Relaxed structures from a DFT study of the aqueous cleavage of the Ge-H bond of GeH(GeH3)2-H (a cluster model of germanium) by NH3; 3 further explicit waters

They can include metastable forms and fragments. Learned potentials proposed many of the starting structures.

The reactants' complex (3 Ge, 17 H, 1 N and 3 O atoms, singlet), relaxed in B3LYP-D4 in a continuum of water:
24
pbc="F F F"
Ge 1.256 -1.672 -1.009
Ge 1.58 0.718 -0.666
Ge 0.598 2.004 -2.487
H 0.969 1.161 0.681
N 0.355 -1.059 2.842
O -1.806 -1.817 1.364
O -2.252 0.124 -0.486
O -1.687 2.602 0.58
H 1.546 -2.481 0.272
H -0.187 -1.973 -1.459
H 2.211 -2.171 -2.116
H 3.095 1.017 -0.59
H -0.842 1.534 -2.775
H 0.559 3.512 -2.161
H 1.426 1.811 -3.775
H 1.046 -1.807 2.946
H -1.604 -0.013 -1.194
H -1.877 1.706 0.207
H 0.829 -0.284 2.372
H -1.549 -2.636 0.914
H -2.069 -0.599 0.17
H 0.125 -0.739 3.786
H -0.722 2.62 0.663
H -1 -1.559 1.918

The products' complex (3 Ge, 17 H, 1 N and 3 O atoms, singlet), relaxed in B3LYP-D4 in a continuum of water:
24
pbc="F F F"
Ge 0.378 0.468 1.879
Ge 0.286 -1.405 0.319
Ge -1.632 -2.836 0.811
H 4.158 0.088 0.03
N 0.182 -0.727 -1.448
O -0.66 2.909 -0.77
O 1.534 1.607 -1.758
O -2.585 0.901 -0.791
H -1.002 1.145 1.994
H 0.764 -0.062 3.277
H 1.412 1.532 1.46
H 1.606 -2.207 0.348
H -1.766 -3.975 -0.223
H -1.522 -3.465 2.217
H -2.926 -1.994 0.765
H 3.412 -0.028 0.133
H 0.38 -1.465 -2.128
H -0.768 -0.393 -1.637
H 0.18 2.496 -1.097
H -0.477 3.145 0.152
H 1.107 0.694 -1.658
H 2.277 1.601 -1.135
H -1.894 1.604 -0.744
H -2.444 0.366 0.005

An intermediate (3 Ge, 17 H, 1 N and 3 O atoms, singlet), relaxed in B3LYP-D4 in a continuum of water:
24
pbc="F F F"
Ge -1.04 -0.948 1.813
Ge 1.174 -0.106 1.239
Ge 1.668 2.243 1.689
H -0.47 0.984 -2.049
N 1.345 -0.325 -0.714
O -1.812 -1.081 -2.09
O -1.399 2.522 -0.326
O 0.119 -2.89 -1.397
H -2.132 -0.106 1.133
H -1.192 -0.84 3.342
H -1.182 -2.421 1.39
H 2.29 -1.047 1.736
H 1.988 2.957 0.364
H 0.461 2.913 2.365
H 2.889 2.327 2.625
H 2.287 -0.082 -1.041
H 0.643 0.275 -1.246
H 1.141 -1.307 -0.981
H -1.29 -0.208 -2.102
H -2.164 -1.17 -2.989
H -1.519 1.962 0.457
H -1.028 1.891 -1.018
H -0.141 -3.235 -0.529
H -0.635 -2.307 -1.67

A reactant or product on its own (3 Ge, 9 H and 1 N atoms, singlet), relaxed in B3LYP-D4 in a continuum of water:
13
pbc="F F F"
N -0.639 1.21 1.645
Ge 0.427 0.533 0.251
Ge 1.025 -1.75 0.862
Ge -0.686 0.618 -1.929
H -0.934 2.172 1.458
H -1.49 0.658 1.765
H 1.679 1.441 0.225
H 1.926 -2.381 -0.219
H 1.777 -1.792 2.21
H -0.246 -2.616 0.993
H 0.238 0.118 -3.063
H -1.95 -0.27 -1.924
H -1.127 2.058 -2.275
